Relaxed structures from a DFT study of Ag on Mo's site at the 1/2⟨111⟩ screw dislocation in Mo (Im-3m)

They can include metastable forms and reference structures, such as a clean host or a free molecule. Learned potentials proposed many of the starting structures, and made any amorphous part.

The defect in the dipole's cell (AgMo692), relaxed in PBEsol with the first 510 atoms held:
693
Lattice="26.8772 -24.396 1.3538 26.8772 24.396 -1.3538 0 0 8.1315" pbc="T T T"
Mo 27.551 21.079 -1.038
Mo 37.763 12.198 -0.619
Mo 14.741 12.197 -0.55
Mo 18.612 9.994 -0.378
Mo 18.611 14.401 -0.379
Mo 33.944 14.419 -0.445
Mo 18.619 5.584 -0.28
Mo 22.465 7.778 -0.258
Mo 30.125 7.75 -0.296
Mo 26.304 9.98 -0.275
Mo 22.466 12.197 -0.3
Mo 30.128 12.197 -0.337
Mo 26.304 14.414 -0.275
Mo 22.464 16.616 -0.258
Mo 30.125 16.645 -0.294
Mo 26.291 5.543 -0.197
Mo 26.291 18.851 -0.195
Mo 30.104 21.093 -0.162
Mo 18.591 1.157 -0.052
Mo 9.552 3.385 -0.087
Mo 22.445 3.35 -0.132
Mo 26.25 1.105 -0.048
Mo 26.25 23.29 -0.046
Mo 9.573 7.785 0.066
Mo 18.54 -3.298 0.217
Mo 14.756 -1.093 0.219
Mo 13.46 5.582 0.335
Mo 13.452 9.99 0.295
Mo 36.489 14.414 0.348
Mo 4.481 -1.073 0.375
Mo 50.574 -1.123 0.409
Mo 14.707 -5.544 0.492
Mo 8.275 1.167 0.533
Mo 17.328 7.789 0.514
Mo 17.321 12.197 0.467
Mo 32.672 12.197 0.495
Mo 32.671 16.646 0.538
Mo 37.745 -9.991 0.606
Mo 4.43 3.369 0.609
Mo 21.183 9.991 0.593
Mo 28.854 9.975 0.601
Mo 25.027 12.197 0.622
Mo 21.183 14.403 0.593
Mo 28.854 14.42 0.602
Mo 10.887 -7.77 0.749
Mo 13.476 1.164 0.683
Mo 17.332 3.379 0.684
Mo 28.844 5.531 0.683
Mo 21.181 5.573 0.682
Mo 25.023 7.767 0.661
Mo 25.022 16.627 0.661
Mo 21.18 18.821 0.681
Mo 28.843 18.864 0.685
Mo 10.882 -3.336 0.824
Mo 24.998 3.333 0.777
Mo 8.274 5.585 0.841
Mo 24.997 21.062 0.779
Mo 24.946 -1.106 0.948
Mo 21.143 1.14 0.86
Mo 7.066 -5.528 0.996
Mo 28.752 -3.35 1.032
Mo 17.288 -1.068 1.019
Mo 24.905 -18.852 1.096
Mo 24.905 -5.544 1.097
Mo 21.092 -3.304 1.065
Mo 12.16 3.405 1.129
Mo 12.16 7.783 1.13
Mo 32.578 -18.811 1.182
Mo 21.071 -16.646 1.194
Mo 28.732 -16.617 1.158
Mo 24.893 -14.415 1.175
Mo 21.069 -12.198 1.237
Mo 28.731 -12.198 1.2
Mo 24.893 -9.98 1.175
Mo 21.071 -7.75 1.196
Mo 28.732 -7.779 1.159
Mo 49.321 -3.351 1.222
Mo 7.031 -1.067 1.238
Mo 32.585 -14.402 1.279
Mo 17.252 -9.977 1.346
Mo 32.585 -9.994 1.279
Mo 17.254 -5.528 1.26
Mo 16.033 9.992 1.327
Mo 35.216 12.198 1.302
Mo 16.033 14.403 1.326
Mo 35.217 16.638 1.335
Mo 36.455 -12.198 1.45
Mo 13.438 -3.337 1.432
Mo 3.176 1.141 1.397
Mo 16.046 5.584 1.418
Mo 31.4 9.973 1.448
Mo 31.4 14.422 1.449
Mo 13.434 -12.198 1.52
Mo 13.433 -7.771 1.506
Mo 19.9 7.787 1.502
Mo 23.747 9.985 1.53
Mo 19.897 12.197 1.456
Mo 27.58 12.197 1.513
Mo 23.747 14.409 1.53
Mo 19.899 16.607 1.502
Mo 31.394 18.871 1.538
Mo 40.328 -9.991 1.648
Mo 10.846 1.166 1.581
Mo 6.988 3.379 1.576
Mo 19.891 3.368 1.649
Mo 23.737 5.558 1.61
Mo 27.576 7.757 1.552
Mo 27.576 16.637 1.553
Mo 23.736 18.836 1.611
Mo 16.045 1.166 1.726
Mo 27.551 3.316 1.671
Mo 27.551 21.079 1.672
Mo 27.5 -23.273 1.845
Mo 9.613 -5.544 1.763
Mo 27.5 -1.123 1.845
Mo 23.697 1.122 1.766
Mo 23.645 -21.079 1.938
Mo 23.645 -3.317 1.94
Mo 19.838 -1.074 1.882
Mo 10.861 5.582 1.923
Mo 27.46 -18.837 2
Mo 27.46 -5.559 2.001
Mo 5.78 -3.297 2.04
Mo 9.564 -1.092 2.039
Mo 23.621 -16.638 2.058
Mo 31.297 -16.608 2.109
Mo 27.449 -14.409 2.081
Mo 23.616 -12.198 2.098
Mo 27.449 -9.986 2.081
Mo 23.62 -7.758 2.059
Mo 31.297 -7.788 2.109
Mo 19.802 -5.525 2.075
Mo 15.989 -3.308 2.129
Mo 37.763 12.198 2.091
Mo 19.796 -14.423 2.162
Mo 31.3 -12.198 2.155
Mo 19.796 -9.974 2.163
Mo 1.927 -1.089 2.201
Mo 14.747 7.785 2.193
Mo 14.741 12.197 2.161
Mo 35.164 -14.403 2.285
Mo 15.981 -12.198 2.309
Mo 35.163 -9.993 2.284
Mo 15.98 -7.759 2.277
Mo 51.823 1.105 2.303
Mo 5.729 1.157 2.31
Mo 14.768 3.384 2.347
Mo 18.612 9.994 2.332
Mo 18.611 14.401 2.332
Mo 33.944 14.419 2.266
Mo 18.619 5.584 2.431
Mo 30.125 7.75 2.415
Mo 26.304 9.98 2.436
Mo 22.466 12.197 2.411
Mo 30.128 12.197 2.373
Mo 26.304 14.414 2.436
Mo 30.125 16.645 2.417
Mo 39.037 -12.198 2.483
Mo 12.16 -9.986 2.483
Mo 12.16 -5.555 2.483
Mo 12.159 -1.109 2.486
Mo 26.291 5.543 2.514
Mo 22.465 7.778 2.452
Mo 22.464 16.616 2.452
Mo 26.291 18.851 2.515
Mo 30.104 21.093 2.549
Mo 9.552 3.385 2.624
Mo 22.445 3.35 2.579
Mo 26.25 1.105 2.663
Mo 18.591 1.157 2.659
Mo 26.25 23.29 2.665
Mo 26.199 -21.062 2.832
Mo 8.331 -3.307 2.838
Mo 26.198 -3.333 2.834
Mo 22.392 -1.089 2.766
Mo 9.573 7.785 2.777
Mo 22.353 -18.865 2.926
Mo 30.016 -18.822 2.929
Mo 26.174 -16.628 2.949
Mo 26.174 -7.768 2.95
Mo 30.016 -5.574 2.929
Mo 22.352 -5.531 2.928
Mo 18.54 -3.298 2.928
Mo 14.756 -1.093 2.93
Mo 22.342 -14.42 3.009
Mo 30.013 -14.404 3.018
Mo 26.17 -12.198 2.989
Mo 22.342 -9.975 3.01
Mo 30.013 -9.992 3.018
Mo 13.46 5.582 3.046
Mo 13.452 9.99 3.005
Mo 33.869 -16.606 3.099
Mo 18.525 -12.198 3.116
Mo 33.875 -12.198 3.144
Mo 18.525 -7.75 3.074
Mo 4.481 -1.073 3.086
Mo 50.574 -1.123 3.12
Mo 36.489 14.414 3.059
Mo 14.707 -5.544 3.203
Mo 8.275 1.167 3.243
Mo 17.328 7.789 3.224
Mo 17.321 12.197 3.178
Mo 32.672 12.197 3.205
Mo 32.671 16.646 3.249
Mo 37.745 -14.406 3.317
Mo 14.708 -9.982 3.263
Mo 37.745 -9.991 3.316
Mo 4.43 3.369 3.32
Mo 21.183 9.991 3.303
Mo 28.854 9.975 3.312
Mo 25.027 12.197 3.332
Mo 21.183 14.403 3.303
Mo 28.854 14.42 3.313
Mo 13.476 1.164 3.394
Mo 17.332 3.379 3.394
Mo 28.844 5.531 3.393
Mo 21.181 5.573 3.393
Mo 25.023 7.767 3.371
Mo 25.022 16.627 3.372
Mo 21.18 18.821 3.392
Mo 28.844 18.864 3.396
Mo 10.887 -7.77 3.459
Mo 10.882 -3.336 3.535
Mo 24.998 3.333 3.488
Mo 24.997 21.062 3.489
Mo 21.143 1.14 3.571
Mo 8.274 5.585 3.552
Mo 28.753 -21.045 3.743
Mo 7.066 -5.528 3.707
Mo 28.752 -3.35 3.743
Mo 17.288 -1.068 3.73
Mo 24.946 -1.106 3.658
Mo 24.905 -18.852 3.806
Mo 24.905 -5.544 3.808
Mo 21.092 -3.304 3.775
Mo 12.16 3.405 3.839
Mo 12.16 7.783 3.84
Mo 32.578 -18.811 3.893
Mo 21.071 -16.646 3.905
Mo 28.732 -16.617 3.869
Mo 24.893 -14.415 3.885
Mo 21.069 -12.198 3.948
Mo 28.731 -12.198 3.911
Mo 24.893 -9.98 3.886
Mo 21.071 -7.75 3.906
Mo 28.732 -7.779 3.869
Mo 49.321 -3.351 3.932
Mo 7.031 -1.067 3.949
Mo 32.585 -14.402 3.989
Mo 32.585 -9.994 3.989
Mo 17.254 -5.528 3.97
Mo 16.033 9.992 4.037
Mo 35.216 12.198 4.013
Mo 16.033 14.403 4.036
Mo 35.217 16.638 4.045
Mo 17.253 -9.977 4.056
Mo 13.438 -3.337 4.143
Mo 3.176 1.141 4.108
Mo 16.046 5.584 4.129
Mo 13.434 -12.198 4.23
Mo 36.455 -12.198 4.161
Mo 13.433 -7.771 4.217
Mo 19.9 7.787 4.213
Mo 23.747 9.985 4.24
Mo 31.4 9.973 4.158
Mo 19.897 12.197 4.166
Mo 27.58 12.197 4.223
Mo 23.747 14.409 4.24
Mo 31.4 14.422 4.159
Mo 19.899 16.607 4.212
Mo 31.394 18.871 4.248
Mo 10.846 1.166 4.292
Mo 6.988 3.379 4.286
Mo 23.737 5.558 4.321
Mo 27.576 7.757 4.262
Mo 27.576 16.637 4.264
Mo 23.736 18.836 4.321
Mo 40.328 -9.991 4.359
Mo 16.045 1.166 4.437
Mo 27.551 3.316 4.381
Mo 19.891 3.368 4.359
Mo 27.551 21.079 4.383
Mo 9.613 -5.544 4.473
Mo 23.697 1.122 4.476
Mo 27.5 -23.273 4.556
Mo 23.645 -21.079 4.649
Mo 19.838 -1.074 4.593
Mo 27.5 -1.123 4.556
Mo 10.861 5.582 4.634
Mo 27.46 -18.837 4.71
Mo 27.46 -5.559 4.711
Mo 23.645 -3.317 4.651
Mo 9.564 -1.092 4.749
Mo 23.621 -16.638 4.768
Mo 31.297 -16.608 4.82
Mo 27.449 -14.409 4.792
Mo 23.616 -12.198 4.809
Mo 27.449 -9.986 4.792
Mo 23.62 -7.758 4.77
Mo 31.297 -7.788 4.819
Mo 19.802 -5.525 4.785
Mo 5.78 -3.298 4.751
Mo 15.989 -3.308 4.839
Mo 37.763 12.198 4.802
Mo 19.796 -14.423 4.873
Mo 31.3 -12.198 4.865
Mo 19.796 -9.974 4.874
Mo 1.927 -1.089 4.911
Mo 14.747 7.785 4.903
Mo 14.741 12.197 4.871
Mo 35.164 -14.403 4.996
Mo 15.981 -12.198 5.019
Mo 35.163 -9.993 4.995
Mo 15.98 -7.759 4.987
Mo 51.823 1.105 5.013
Mo 5.729 1.157 5.021
Mo 18.612 9.994 5.043
Mo 18.611 14.401 5.042
Mo 33.944 14.419 4.976
Mo 14.768 3.384 5.058
Mo 18.619 5.584 5.141
Mo 30.125 7.75 5.125
Mo 26.304 9.98 5.146
Mo 22.466 12.197 5.121
Mo 30.128 12.197 5.084
Mo 26.304 14.414 5.146
Mo 30.125 16.645 5.127
Mo 39.037 -12.198 5.193
Mo 12.16 -9.986 5.193
Mo 12.16 -5.555 5.193
Mo 12.159 -1.109 5.196
Mo 26.291 5.543 5.224
Mo 22.465 7.778 5.163
Mo 22.464 16.616 5.163
Mo 26.291 18.851 5.226
Mo 9.552 3.385 5.334
Mo 22.445 3.35 5.289
Mo 30.104 21.093 5.259
Mo 26.25 1.105 5.373
Mo 18.591 1.157 5.369
Mo 26.25 23.29 5.375
Mo 26.199 -21.062 5.543
Mo 8.331 -3.307 5.549
Mo 26.198 -3.333 5.544
Mo 22.392 -1.089 5.476
Mo 9.573 7.785 5.487
Mo 22.353 -18.865 5.636
Mo 30.016 -18.822 5.64
Mo 30.016 -5.574 5.639
Mo 22.352 -5.531 5.639
Mo 18.54 -3.298 5.638
Mo 14.756 -1.093 5.64
Mo 26.174 -16.628 5.66
Mo 22.342 -14.42 5.719
Mo 30.013 -14.404 5.729
Mo 26.17 -12.198 5.7
Mo 22.342 -9.975 5.72
Mo 30.013 -9.992 5.729
Mo 26.174 -7.768 5.661
Mo 13.452 9.99 5.716
Mo 33.869 -16.606 5.809
Mo 18.525 -12.198 5.827
Mo 18.525 -7.75 5.785
Mo 4.481 -1.073 5.796
Mo 50.574 -1.123 5.83
Mo 13.46 5.582 5.756
Mo 36.489 14.414 5.769
Mo 33.875 -12.198 5.854
Mo 14.707 -5.544 5.913
Mo 17.328 7.789 5.935
Mo 17.321 12.197 5.888
Mo 32.672 12.197 5.916
Mo 37.745 -14.406 6.027
Mo 14.708 -9.982 5.973
Mo 37.745 -9.991 6.027
Mo 8.275 1.167 5.954
Mo 4.43 3.369 6.03
Mo 21.183 9.991 6.014
Mo 28.854 9.975 6.022
Mo 25.027 12.197 6.043
Mo 21.183 14.403 6.014
Mo 28.854 14.42 6.024
Mo 32.671 16.646 5.96
Mo 13.476 1.164 6.105
Mo 17.332 3.379 6.105
Mo 28.844 5.531 6.104
Mo 21.181 5.573 6.103
Mo 25.023 7.767 6.082
Mo 25.022 16.627 6.083
Mo 21.18 18.821 6.103
Mo 28.844 18.864 6.107
Mo 10.887 -7.77 6.17
Mo 10.882 -3.336 6.245
Mo 24.998 3.333 6.198
Mo 24.997 21.062 6.2
Mo 21.143 1.14 6.281
Mo 8.274 5.585 6.262
Mo 7.066 -5.528 6.417
Mo 17.288 -1.068 6.44
Mo 24.946 -1.106 6.369
Mo 28.753 -21.045 6.454
Mo 24.905 -18.852 6.517
Mo 24.905 -5.544 6.518
Mo 28.752 -3.35 6.453
Mo 21.092 -3.304 6.486
Mo 32.578 -18.811 6.603
Mo 21.071 -16.646 6.615
Mo 28.732 -16.617 6.579
Mo 24.893 -14.415 6.596
Mo 28.731 -12.198 6.621
Mo 24.893 -9.98 6.596
Mo 21.071 -7.75 6.617
Mo 28.732 -7.779 6.58
Mo 49.321 -3.351 6.643
Mo 12.16 3.405 6.55
Mo 12.16 7.783 6.551
Mo 32.585 -14.402 6.7
Mo 21.069 -12.198 6.658
Mo 32.585 -9.994 6.7
Mo 17.254 -5.528 6.681
Mo 7.031 -1.067 6.659
Mo 16.033 9.992 6.748
Mo 35.216 12.198 6.724
Mo 16.033 14.403 6.747
Mo 17.253 -9.977 6.767
Mo 3.176 1.141 6.819
Mo 16.046 5.584 6.839
Mo 35.217 16.638 6.756
Mo 13.434 -12.198 6.941
Mo 36.455 -12.198 6.871
Mo 13.433 -7.771 6.927
Mo 13.438 -3.337 6.854
Mo 19.9 7.787 6.924
Mo 31.4 9.973 6.869
Mo 19.897 12.197 6.877
Mo 27.58 12.197 6.934
Mo 31.4 14.422 6.87
Mo 19.899 16.607 6.923
Mo 10.846 1.166 7.003
Mo 6.988 3.379 6.997
Mo 23.737 5.558 7.032
Mo 27.576 7.757 6.973
Mo 23.747 9.985 6.951
Mo 23.747 14.409 6.951
Mo 27.576 16.637 6.974
Mo 23.736 18.836 7.032
Mo 31.394 18.871 6.959
Mo 40.328 -9.991 7.069
Mo 16.045 1.166 7.148
Mo 27.551 3.316 7.092
Mo 19.891 3.368 7.07
Mo 9.613 -5.544 7.184
Mo 23.697 1.122 7.187
Mo 27.5 -23.273 7.266
Mo 19.838 -1.074 7.304
Mo 27.5 -1.123 7.266
Mo 10.861 5.582 7.345
Mo 23.645 -21.079 7.359
Mo 27.46 -18.837 7.421
Mo 27.46 -5.559 7.421
Mo 23.645 -3.317 7.361
Mo 23.621 -16.638 7.479
Mo 31.297 -16.608 7.53
Mo 27.449 -14.409 7.502
Mo 23.616 -12.198 7.519
Mo 27.449 -9.986 7.502
Mo 23.62 -7.758 7.48
Mo 31.297 -7.788 7.529
Mo 19.802 -5.525 7.496
Mo 5.78 -3.297 7.462
Mo 15.989 -3.308 7.55
Mo 9.564 -1.092 7.46
Mo 19.796 -14.423 7.583
Mo 31.3 -12.198 7.575
Mo 19.796 -9.974 7.584
Mo 1.927 -1.089 7.622
Mo 14.747 7.785 7.614
Mo 35.164 -14.403 7.705
Mo 15.981 -12.198 7.729
Mo 35.163 -9.993 7.705
Mo 15.98 -7.759 7.698
Mo 51.823 1.105 7.724
Mo 5.729 1.157 7.732
Mo 14.768 3.384 7.769
Mo 39.037 -12.198 7.903
Mo 12.16 -9.986 7.904
Mo 12.16 -5.555 7.904
Mo 12.159 -1.109 7.907
Mo 22.392 -1.089 8.187
Mo 26.199 -21.062 8.253
Mo 22.353 -18.865 8.346
Mo 30.016 -5.574 8.349
Mo 22.352 -5.531 8.349
Mo 8.33 -3.307 8.26
Mo 26.198 -3.333 8.254
Mo 30.016 -18.822 8.35
Mo 26.174 -16.628 8.37
Mo 22.342 -14.42 8.429
Mo 30.013 -14.404 8.439
Mo 26.17 -12.198 8.41
Mo 22.342 -9.975 8.43
Mo 30.013 -9.992 8.439
Mo 26.174 -7.768 8.371
Mo 33.869 -16.606 8.519
Mo 18.525 -12.198 8.537
Mo 18.525 -7.75 8.495
Mo 33.875 -12.198 8.564
Mo 37.745 -14.406 8.737
Mo 14.708 -9.982 8.684
Mo 28.753 -21.045 9.164
Mo 33.946 9.974 -0.442
Mo 30.1 3.304 -0.158
Mo 44.133 5.525 -0.109
Mo 40.381 3.331 0.012
Mo 40.309 7.762 0.149
Mo 33.863 -3.379 0.227
Mo 37.714 -1.125 0.231
Mo 46.767 -3.371 0.285
Mo 42.933 -1.166 0.339
Mo 36.493 5.531 0.42
Mo 36.491 9.979 0.352
Mo 46.724 1.071 0.514
Mo 32.673 7.749 0.542
Mo 37.738 -5.574 0.569
Mo 32.648 3.296 0.699
Mo 42.896 3.305 0.734
Mo 46.682 5.525 0.711
Mo 41.621 -7.783 0.832
Mo 36.374 1.087 0.753
Mo 28.8 1.088 0.851
Mo 42.855 7.754 0.914
Mo 41.64 -3.365 0.983
Mo 32.6 -1.16 0.967
Mo 45.494 -5.586 1.068
Ag 39.035 1.142 1.132
Mo 39.036 5.543 1.129
Mo 39.037 9.982 1.129
Mo 32.579 -5.585 1.184
Mo 17.252 -14.42 1.343
Mo 36.433 -3.364 1.268
Mo 45.474 -1.161 1.285
Mo 35.219 7.755 1.343
Mo 36.452 -7.782 1.421
Mo 49.274 1.088 1.404
Mo 41.698 1.084 1.495
Mo 35.177 3.306 1.52
Mo 31.392 5.525 1.543
Mo 45.426 3.295 1.554
Mo 40.335 -5.575 1.684
Mo 31.35 1.072 1.74
Mo 41.58 5.53 1.836
Mo 44.202 -7.789 1.864
Mo 35.141 -1.166 1.913
Mo 41.583 9.979 1.906
Mo 31.306 -3.37 1.968
Mo 44.21 -3.379 2.025
Mo 40.358 -1.126 2.02
Mo 37.765 7.762 2.108
Mo 35.154 -5.581 2.198
Mo 48.026 -1.144 2.207
Mo 37.692 3.332 2.244
Mo 44.18 1.063 2.346
Mo 33.945 9.976 2.268
Mo 47.973 3.303 2.412
Mo 33.941 5.526 2.365
Mo 39.037 -7.779 2.481
Mo 39.048 -3.39 2.485
Mo 33.88 1.063 2.626
Mo 30.101 3.304 2.553
Mo 44.13 5.525 2.6
Mo 40.287 3.289 2.733
Mo 42.919 -5.582 2.763
Mo 30.051 -1.143 2.757
Mo 33.866 -3.379 2.935
Mo 40.308 7.762 2.858
Mo 46.768 -3.371 2.996
Mo 37.728 -1.164 2.961
Mo 42.92 -1.168 3.049
Mo 18.523 -16.648 3.067
Mo 33.871 -7.789 3.099
Mo 36.483 5.55 3.136
Mo 36.49 9.981 3.062
Mo 46.726 1.071 3.224
Mo 37.739 -5.572 3.274
Mo 32.673 7.75 3.253
Mo 32.645 3.297 3.415
Mo 42.867 3.302 3.448
Mo 46.68 5.524 3.422
Mo 41.622 -7.784 3.543
Mo 36.388 1.077 3.463
Mo 28.801 1.088 3.561
Mo 42.853 7.754 3.624
Mo 41.645 -3.38 3.687
Mo 32.599 -1.158 3.68
Mo 45.493 -5.586 3.779
Mo 39.033 5.544 3.837
Mo 39.036 9.983 3.839
Mo 32.58 -5.585 3.894
Mo 38.952 1.122 3.916
Mo 36.43 -3.378 3.98
Mo 45.475 -1.16 3.993
Mo 17.251 -14.422 4.052
Mo 36.452 -7.784 4.131
Mo 49.271 1.088 4.114
Mo 35.218 7.757 4.055
Mo 41.613 1.082 4.218
Mo 35.19 3.303 4.232
Mo 45.42 3.293 4.26
Mo 31.393 5.525 4.255
Mo 40.336 -5.579 4.398
Mo 31.348 1.072 4.454
Mo 41.577 5.527 4.534
Mo 44.203 -7.79 4.574
Mo 35.14 -1.176 4.63
Mo 41.582 9.98 4.615
Mo 31.307 -3.37 4.678
Mo 44.207 -3.38 4.735
Mo 40.361 -1.166 4.714
Mo 37.764 7.765 4.819
Mo 35.154 -5.584 4.908
Mo 48.025 -1.145 4.918
Mo 37.741 3.337 4.928
Mo 44.172 1.06 5.045
Mo 33.946 9.975 4.979
Mo 47.973 3.304 5.122
Mo 33.943 5.528 5.078
Mo 39.037 -7.78 5.192
Mo 39.037 -3.397 5.192
Mo 33.903 1.061 5.338
Mo 30.1 3.305 5.264
Mo 44.131 5.528 5.309
Mo 42.919 -5.584 5.475
Mo 30.049 -1.144 5.467
Mo 40.335 3.337 5.459
Mo 33.866 -3.38 5.648
Mo 40.31 7.765 5.569
Mo 46.767 -3.371 5.707
Mo 37.712 -1.167 5.667
Mo 18.525 -16.647 5.777
Mo 33.871 -7.79 5.809
Mo 42.934 -1.177 5.754
Mo 36.492 9.981 5.774
Mo 46.726 1.071 5.931
Mo 36.497 5.526 5.854
Mo 37.737 -5.579 5.986
Mo 32.672 7.75 5.964
Mo 32.654 3.294 6.125
Mo 46.681 5.525 6.132
Mo 36.462 1.083 6.165
Mo 42.884 3.303 6.153
Mo 41.622 -7.784 6.253
Mo 28.803 1.087 6.272
Mo 42.855 7.757 6.333
Mo 41.644 -3.379 6.402
Mo 32.6 -1.16 6.391
Mo 45.493 -5.586 6.49
Mo 39.121 1.12 6.479
Mo 39.038 9.983 6.55
Mo 32.58 -5.585 6.605
Mo 39.04 5.544 6.551
Mo 36.429 -3.379 6.696
Mo 45.475 -1.159 6.704
Mo 17.251 -14.422 6.763
Mo 36.451 -7.784 6.841
Mo 49.273 1.088 6.825
Mo 35.22 7.754 6.764
Mo 41.687 1.075 6.918
Mo 35.207 3.303 6.936
Mo 45.428 3.296 6.97
Mo 31.394 5.524 6.964
Mo 40.334 -5.572 7.109
Mo 31.348 1.072 7.161
Mo 44.203 -7.79 7.285
Mo 35.154 -1.168 7.335
Mo 41.59 5.549 7.252
Mo 41.584 9.981 7.327
Mo 31.306 -3.37 7.389
Mo 44.208 -3.38 7.449
Mo 40.346 -1.166 7.421
Mo 37.766 7.762 7.531
Mo 35.154 -5.581 7.62
Mo 48.024 -1.144 7.628
Mo 37.787 3.29 7.655
Mo 44.194 1.062 7.758
Mo 47.973 3.303 7.833
Mo 33.944 5.525 7.787
Mo 39.037 -7.78 7.902
Mo 39.026 -3.39 7.899
Mo 33.893 1.063 8.038
Mo 42.919 -5.582 8.185
Mo 30.049 -1.143 8.178
Mo 18.524 -16.647 8.488
Mo 33.871 -7.789 8.52
